Relaxed surfaces of RhIn (Pm-3m)

Miller indices refer to the conventional cell with roughly a = 3.2 Å. A slab's termination, or an adsorbate's site, needn't be the most stable one. Unless it was free, the lattice is the bulk crystal's, which may come from another functional.

A (110) slab with O added as an adsorbate (In8ORh8), relaxed in RPBE with the first 8 atoms held:
17
Lattice="3.2633 4.615 0 -3.2633 4.615 0 0 0 21.2625" pbc="T T F"
In -1.632 2.308 5.745
In 1.632 2.308 5.745
Rh 0 0 6.073
Rh 0 4.615 6.073
Rh 0 2.308 8.244
In -1.632 4.615 8.248
In 1.632 4.615 8.248
Rh 0 6.923 8.244
Rh 0 0.018 10.541
In -1.632 6.919 10.5
In 1.632 6.919 10.5
Rh 0 4.597 10.554
Rh 0 7.037 12.63
Rh 0 2.194 12.688
In -1.623 4.676 13.044
In 1.623 4.676 13.044
O 0 3.741 14.13

A (110) slab with O added as an adsorbate (In8ORh8), relaxed in RPBE with the first 8 atoms held:
17
Lattice="3.2633 4.615 0 -3.2633 4.615 0 0 0 21.2625" pbc="T T F"
In -1.632 2.308 5.745
In 1.632 2.308 5.745
Rh 0 0 6.073
Rh 0 4.615 6.073
Rh 0 2.308 8.244
In -1.632 4.615 8.248
In 1.632 4.615 8.248
Rh 0 6.923 8.244
In 1.632 6.891 10.442
In -1.632 6.903 10.543
Rh -3.228 4.595 10.568
Rh -0.036 4.595 10.568
Rh -0.233 2.125 12.73
Rh 0.233 6.74 12.73
In 1.632 4.293 12.948
In -1.632 4.887 13.151
O -1.632 2.984 14.044

A (110) slab with OH added as an adsorbate (HIn8ORh8), relaxed in RPBE with the first 8 atoms held:
18
Lattice="3.2633 4.615 0 -3.2633 4.615 0 0 0 21.2625" pbc="T T F"
In -1.632 2.308 5.745
In 1.632 2.308 5.745
Rh 0 0 6.073
Rh 0 4.615 6.073
Rh 0 2.308 8.244
In -1.632 4.615 8.248
In 1.632 4.615 8.248
Rh 0 6.923 8.244
Rh -0.015 4.631 10.529
In -1.623 6.918 10.508
In 1.632 6.917 10.492
Rh 0.01 9.205 10.561
Rh -0.011 2.278 12.633
Rh 0.052 6.77 12.725
In 1.637 4.538 12.932
In -1.62 4.632 13.033
O 0.413 8.085 14.533
H 0.904 7.545 15.177

A (110) slab with OH added as an adsorbate (HIn8ORh8), relaxed in RPBE with the first 8 atoms held:
18
Lattice="3.2633 4.615 0 -3.2633 4.615 0 0 0 21.2625" pbc="T T F"
In -1.632 2.308 5.745
In 1.632 2.308 5.745
Rh 0 0 6.073
Rh 0 4.615 6.073
Rh 0 2.308 8.244
In -1.632 4.615 8.248
In 1.632 4.615 8.248
Rh 0 6.923 8.244
Rh 0 0 10.513
In -1.631 2.308 10.486
In 1.632 2.307 10.486
Rh 0 4.615 10.617
Rh 0.001 2.205 12.643
Rh 0.001 7.025 12.643
In -1.634 4.615 13.008
In 1.635 4.615 13.009
O 0.001 4.615 14.604
H 0.002 4.615 15.578

A (110) slab with OH added as an adsorbate (HIn8ORh8), relaxed in RPBE with the first 8 atoms held:
18
Lattice="3.2633 4.615 0 -3.2633 4.615 0 0 0 21.2625" pbc="T T F"
In -1.632 2.308 5.745
In 1.632 2.308 5.745
Rh 0 0 6.073
Rh 0 4.615 6.073
Rh 0 2.308 8.244
In -1.632 4.615 8.248
In 1.632 4.615 8.248
Rh 0 6.923 8.244
Rh -0.001 0.035 10.513
In 1.632 2.308 10.521
Rh -0.001 4.58 10.513
In 1.631 6.923 10.533
Rh -0.014 6.923 12.675
Rh 0.022 2.308 12.853
In -1.633 4.605 12.953
In 1.631 4.625 12.953
O -0.132 2.308 14.896
H 0.766 2.308 15.271
